Relaxed surfaces of Sc2TeSe2 (C2/m)

Miller indices refer to the conventional cell with roughly a = 7.0 Å, b = 11.7 Å, c = 7.0 Å, beta = 112.1°. A slab's termination, or an adsorbate's site, needn't be the most stable one. Unless it was free, the lattice is the bulk crystal's, which may come from another functional.

A (131) slab (16 Sc, 16 Se and 8 Te atoms), relaxed in r2SCAN:
40
Lattice="8.7738 0 0 3.8793 10.8944 0 0 0 23.3395" pbc="T T F"
Te 6.868 6.796 7.049
Te 4.852 1.278 7.286
Se 5.141 10.149 7.307
Se 8.297 2.945 7.57
Se 3.485 5.145 7.56
Se 10.44 8.77 7.594
Sc 7.65 0.375 7.704
Sc 5.899 4.12 7.7
Sc 4.231 7.684 7.774
Sc 7.643 9.446 7.75
Sc 4.779 1.387 10.25
Sc 8.47 3.161 10.174
Sc 3.285 4.989 10.191
Te 9.284 5.904 10.178
Se 2.316 2.427 10.342
Se 5.816 3.899 10.283
Sc 10.38 8.565 10.288
Se 7.877 9.655 10.326
Se 4.115 7.585 10.386
Te 7.516 0.426 10.487
Te 5.137 10.469 12.852
Se 4.776 1.24 13.014
Se 8.538 3.309 12.954
Se 10.338 8.467 12.998
Sc 2.273 2.33 13.051
Sc 9.368 5.906 13.149
Se 6.837 6.996 13.056
Sc 7.874 9.508 13.09
Te 3.369 4.991 13.161
Sc 4.183 7.733 13.165
Sc 5.01 1.449 15.589
Sc 8.422 3.211 15.566
Sc 6.754 6.774 15.639
Sc 5.003 10.519 15.635
Se 2.214 2.124 15.746
Se 9.168 5.749 15.779
Se 4.357 7.949 15.77
Se 7.512 0.745 16.032
Te 7.801 9.616 16.054
Te 5.785 4.098 16.291

A (10-1) slab (16 Sc, 16 Se and 8 Te atoms), relaxed in r2SCAN:
40
Lattice="7.7786 0 0 0 11.7108 0 0 0 23.9117" pbc="T T F"
Se 2.009 4.041 7.296
Se 2.009 7.67 7.296
Te 5.703 0 7.396
Te 1.805 0 7.552
Sc 3.766 2.083 7.83
Se 5.796 3.999 7.774
Sc 0.13 5.855 7.825
Se 5.796 7.712 7.774
Sc 3.766 9.628 7.83
Sc 3.828 5.855 7.851
Sc 5.798 0 10.275
Sc 1.851 0 10.365
Se 3.865 1.911 10.421
Se 3.865 9.799 10.421
Sc 5.828 3.821 10.52
Sc 5.828 7.89 10.52
Se 7.698 1.89 10.65
Te 0.111 5.855 10.583
Se 7.698 9.821 10.65
Te 3.76 5.855 10.651
Te 1.996 0 13.261
Te 5.645 0 13.328
Se 5.837 3.966 13.262
Se 5.837 7.745 13.262
Sc 7.708 2.035 13.392
Sc 7.708 9.676 13.392
Se 1.892 3.944 13.49
Sc 3.906 5.855 13.546
Se 1.892 7.767 13.49
Sc 7.737 5.855 13.637
Sc 1.928 0 16.061
Sc 5.626 0 16.087
Se 7.739 1.857 16.138
Sc 1.991 3.773 16.081
Sc 1.991 7.938 16.081
Se 7.739 9.854 16.138
Te 3.951 5.855 16.359
Te 0.053 5.855 16.516
Se 3.748 1.815 16.615
Se 3.748 9.896 16.615

A (010) slab (12 Sc, 12 Se and 6 Te atoms), relaxed in r2SCAN:
30
Lattice="6.9397 0 0 -2.6381 6.481 0 0 0 30.694" pbc="T T F"
Se 0.809 1.784 7.552
Se 3.493 4.697 7.552
Sc -1.319 3.24 7.831
Sc 0 0 9.388
Sc 2.151 3.24 9.377
Te 4.446 1.451 9.57
Te -0.144 5.03 9.57
Se 0.949 1.754 11.347
Se 3.353 4.727 11.347
Sc -1.319 3.24 11.597
Sc 2.151 3.24 13.262
Se 4.423 1.726 13.459
Se -0.121 4.755 13.459
Sc 3.47 0 15.347
Te 1.041 1.515 15.347
Sc -1.319 3.24 15.347
Te 3.261 4.966 15.347
Se 4.423 1.726 17.235
Se -0.121 4.755 17.235
Sc 2.151 3.24 17.432
Sc -1.319 3.24 19.097
Se 0.949 1.754 19.347
Se 3.353 4.727 19.347
Te 4.446 1.451 21.124
Te -0.144 5.03 21.124
Sc 0 0 21.306
Sc 2.151 3.24 21.317
Sc -1.319 3.24 22.863
Se 0.809 1.784 23.142
Se 3.493 4.697 23.142

A (001) slab (16 Sc, 16 Se and 8 Te atoms), relaxed in r2SCAN:
40
Lattice="6.8063 0 0 -0.2695 11.9404 0 0 0 27.8619" pbc="T T F"
Sc 5.073 2.973 8.059
Te 3.743 5.14 8.809
Te 0.266 11.095 8.854
Se 3.869 1.156 9.183
Se 0.434 3.142 9.196
Se 0.327 7.137 9.219
Se 3.626 9.113 9.206
Sc 2.538 7.226 10.645
Sc 5.87 9.072 10.571
Sc 6.236 0.965 10.712
Sc 6.164 5.281 10.731
Sc 2.519 11.006 10.655
Sc 2.659 3.074 10.815
Se 1.609 1.047 12.21
Se 1.623 5.106 12.172
Se 4.804 7.052 12.182
Se 4.836 11.072 12.209
Te 4.989 3.159 12.408
Te 1.357 9.115 12.451
Sc 3.752 5.288 13.898
Sc 0.095 11.192 13.964
Te 2.489 7.365 15.411
Te 5.934 1.38 15.454
Se 2.507 3.492 15.652
Se 5.817 5.408 15.653
Se 5.849 9.428 15.68
Se 2.224 11.373 15.689
Sc 1.457 1.465 17.047
Sc 4.686 3.574 17.15
Sc 4.489 11.198 17.131
Sc 1.328 5.474 17.207
Sc 1.309 9.254 17.217
Sc 4.784 7.408 17.291
Se 3.52 9.343 18.643
Se 3.682 1.397 18.666
Se 0.247 3.383 18.679
Se 0.221 7.367 18.655
Te 3.581 5.384 19.007
Te 0.104 11.34 19.053
Sc 5.85 1.566 19.803
